Relaxed structures: P-3m1 Mg3Sb2(0001) on P-3m1 HfSe2(0001)

3 cells of Mg3Sb2(0001) on 4 of HfSe2(0001), with [01-10] along [11-20]; the film is strained by −4.9% and −4.9% in the plane and +3.0% along its normal. The learned potential PET-MAD placed the film on the substrate, for up to three pairs of terminations. DFT then relaxed up to 6 Å on each side of the interface, with the rest of the substrate held and the rest of the film rigid, and the same atoms of each slab alone.

The strained slab of P-3m1 Mg3Sb2(0001) alone (36 Mg and 24 Sb atoms), relaxed in r2SCAN+rVV10:
60
Lattice="7.5095 0 0 -3.7548 6.5034 0 0 0 40.96" pbc="T T F"
Mg 4.41 0.977 6.724
Mg 0.654 3.145 6.729
Mg 4.411 5.314 6.727
Sb 6.913 0.978 7.644
Sb 3.159 3.145 7.639
Sb -0.596 5.314 7.644
Mg 1.909 0.978 9.36
Mg 5.662 3.145 9.361
Mg 1.909 5.312 9.36
Sb 4.412 0.977 11.03
Sb 0.657 3.145 11.03
Sb 4.413 5.313 11.03
Mg 6.916 0.977 12.128
Mg 3.161 3.145 12.128
Mg -0.594 5.313 12.128
Mg 4.412 0.976 13.99
Mg 0.657 3.143 13.99
Mg 4.412 5.311 13.99
Sb 6.915 0.977 15.09
Sb 3.161 3.145 15.09
Sb -0.594 5.313 15.09
Mg 1.91 0.977 16.771
Mg 5.665 3.144 16.771
Mg 1.91 5.312 16.771
Sb 4.412 0.977 18.448
Sb 0.658 3.145 18.448
Sb 4.412 5.313 18.448
Mg 6.916 0.977 19.55
Mg 3.161 3.145 19.55
Mg -0.594 5.313 19.55
Mg 4.412 0.976 21.412
Mg 0.657 3.143 21.412
Mg 4.412 5.311 21.412
Sb 6.915 0.977 22.512
Sb 3.161 3.145 22.512
Sb -0.594 5.313 22.512
Mg 1.91 0.977 24.194
Mg 5.665 3.144 24.194
Mg 1.91 5.312 24.194
Sb 4.412 0.977 25.871
Sb 0.658 3.145 25.871
Sb 4.412 5.313 25.871
Mg 6.916 0.977 26.972
Mg 3.161 3.145 26.972
Mg -0.594 5.313 26.972
Mg 4.412 0.976 28.834
Mg 0.657 3.143 28.834
Mg 4.412 5.311 28.834
Sb 6.916 0.976 29.932
Sb 3.161 3.144 29.932
Sb -0.593 5.312 29.932
Mg 1.917 0.978 31.585
Mg 5.672 3.145 31.585
Mg 1.917 5.313 31.585
Sb 4.414 0.978 33.316
Sb 0.66 3.146 33.316
Sb 4.414 5.314 33.316
Mg 6.917 0.979 34.27
Mg 3.162 3.147 34.27
Mg -0.592 5.315 34.27
